Relaxed surfaces of ZrGe8Si3Se24 (P1)

Miller indices refer to the conventional cell with roughly a = 13.3 Å, b = 8.3 Å, c = 9.5 Å, alpha = 90.0°, beta = 69.0°, gamma = 90.0°. A slab's termination, or an adsorbate's site, needn't be the most stable one. Unless it was free, the lattice is the bulk crystal's, which may come from another functional.

A (010) slab (16 Ge, 48 Se, 6 Si and 2 Zr atoms), relaxed in r2SCAN+rVV10 with the first 35 atoms held:
72
Lattice="9.5077 0 0 -4.7431 12.4119 0 0 0 31.5499" pbc="T T F"
Se 3.452 0.094 11.784
Ge 2.374 2.21 11.78
Se 3.675 4.185 11.795
Si -2.358 6.232 11.794
Se -1.216 4.245 11.869
Se 3.578 8.281 11.869
Ge 2.334 10.311 11.868
Se 3.521 12.345 11.922
Se 5.788 2.078 13.83
Se 1.123 2.221 13.801
Si -0.033 4.186 13.833
Se 5.968 6.296 13.762
Si 4.762 8.245 13.818
Se 1.026 10.318 13.838
Ge -0.087 12.409 13.833
Se 1.163 6.128 13.852
Se -3.598 10.216 13.859
Se 8.268 0.04 15.753
Ge 7.095 2.082 15.801
Se -1.191 4.126 15.797
Se 3.617 8.223 15.793
Se 3.663 4.172 15.92
Ge 2.412 6.175 15.88
Se -1.087 8.224 15.884
Ge -2.364 10.216 15.891
Se -1.283 12.329 15.885
Se 5.999 2.1 17.907
Se 1.246 6.192 17.938
Se -3.555 10.166 17.917
Zr 0.012 0.011 17.965
Se 1.179 2.275 18.011
Ge 4.828 4.164 17.983
Ge 0.033 8.224 17.967
Se 1.214 10.282 18.03
Se 6.045 6.205 18.053
Se 8.246 0.504 7.602
Se 3.728 4.448 7.667
Ge 2.377 6.426 7.674
Se -1.109 8.115 7.713
Ge -2.601 9.798 8.354
Ge 7.995 2.787 8.476
Se -2.08 11.955 8.598
Se 4.703 9.523 8.754
Se 5.956 2.068 9.535
Zr 4.834 12.165 9.56
Ge 4.825 4.101 9.747
Se 1.044 2.207 9.786
Se 6.085 6.114 9.789
Se 1.402 6.176 9.829
Ge 0.107 8.14 9.79
Se 1.218 10.232 9.762
Se -1.29 8.255 11.702
Se 3.483 0.046 19.983
Ge 2.422 2.183 20.016
Si -2.332 6.211 20.036
Se -1.146 8.154 20.025
Se 3.778 4.113 20.097
Se -1.241 4.204 20.132
Se 3.538 8.227 20.096
Ge 2.333 10.276 20.123
Se 3.474 12.339 20.173
Ge 4.985 0.158 21.781
Si 0.254 4.356 21.838
Si 5.033 8.417 21.788
Se 1.173 2.289 22.03
Se 5.99 6.368 21.992
Se -3.295 10.291 22.144
Se 0.972 10.344 22.063
Se 1.491 6.192 22.23
Se 5.373 1.839 23.066
Se 4.535 9.416 23.718
Se -0.174 5.298 23.812

A (110) slab (16 Ge, 48 Se, 6 Si and 2 Zr atoms), relaxed in r2SCAN+rVV10 with the first 39 atoms held:
72
Lattice="9.5077 0 0 -4.7438 14.9061 0 0 0 30.8821" pbc="T T F"
Se 3.524 7.022 11.946
Se -1.283 6.846 11.988
Si 2.406 14.371 12.078
Se 5.952 3.92 12.482
Se 1.214 3.954 12.64
Si 4.731 11.538 12.643
Se 8.33 1.105 13.13
Ge 2.351 8.695 13.117
Se 3.578 1.129 13.275
Se -3.581 13.145 13.734
Zr 4.775 5.773 13.772
Se 1.224 13.334 13.751
Se 3.573 10.4 14.245
Ge 2.334 2.82 14.398
Se -1.08 10.37 14.372
Si 4.762 0.02 14.877
Se 1.256 7.545 14.88
Se 5.943 7.633 15.064
Ge -2.332 12.061 15.448
Se -1.291 4.695 15.543
Se 3.521 4.484 15.568
Se 5.909 1.638 16.003
Se 1.026 1.735 16.042
Ge 0.084 9.221 16.086
Se -1.127 13.814 16.51
Se 3.677 13.765 16.586
Ge 7.138 6.458 16.711
Ge -0.087 3.479 17.195
Se 6.01 10.935 17.172
Se 1.301 10.883 17.274
Ge 7.143 0.513 17.695
Se -1.068 8.094 17.817
Se 3.548 8.104 17.912
Se 1.045 5.213 18.345
Ge 4.797 12.611 18.321
Se 5.887 5.348 18.4
Se 3.525 2.452 18.818
Se 8.225 2.276 18.86
Si 2.406 9.8 18.95
Se 3.518 0.133 7.646
Se -3.807 12.255 8.092
Ge -3.672 14.78 8.159
Se -1.461 9.312 8.71
Se -0.923 3.343 9.721
Ge -2.523 11.27 9.715
Ge -0.845 14.619 9.857
Se 5.98 0.669 10.473
Ge 6.885 5.049 10.504
Se 1.541 0.247 10.685
Ge -0.576 8.514 10.698
Se -0.833 12.481 10.846
Se 3.482 12.659 11.041
Ge 0.132 2.213 11.446
Se 1.176 9.864 11.361
Se 5.82 9.997 11.391
Si 4.69 6.909 19.529
Se 1.039 14.569 19.488
Se -0.985 11.526 19.942
Ge 2.324 3.993 20.044
Se 3.437 11.55 19.975
Se 5.816 8.813 20.134
Se -3.703 14.022 20.079
Zr 3.398 0.557 20.42
Se 1.253 8.673 20.578
Se 3.603 5.76 21.138
Si -0.014 10.291 21.58
Ge -2.323 12.581 21.568
Se 1.96 2.428 21.79
Se -2.381 9.03 22.154
Se -1.447 14.349 22.811
Se -3.445 10.946 22.941
Se 0.427 10.986 23.512
